Relaxed crystal structures

HfZrRe2 (Fm-3m), relaxed in r2SCAN:
{"group": "Fm-3m", "cell": {"a": 6.552}, "sites": [["Hf", "4a", 0, 0, 0], ["Zr", "4b", 0.5, 0.5, 0.5], ["Re", "8c", 0.25, 0.25, 0.25]]}

ZrReSi (Pnma), relaxed in r2SCAN:
{"group": "Pnma", "cell": {"a": 6.523, "b": 3.909, "c": 7.74}, "sites": [["Zr", "4c", 0.0352, 0.25, 0.1681], ["Re", "4c", 0.1258, 0.25, 0.5437], ["Si", "4c", 0.259, 0.25, 0.8513]]}

Zr2TcOs (Fm-3m), relaxed in r2SCAN:
{"group": "Fm-3m", "cell": {"a": 6.544}, "sites": [["Zr", "8c", 0.25, 0.25, 0.25], ["Tc", "4a", 0, 0, 0], ["Os", "4b", 0.5, 0.5, 0.5]]}
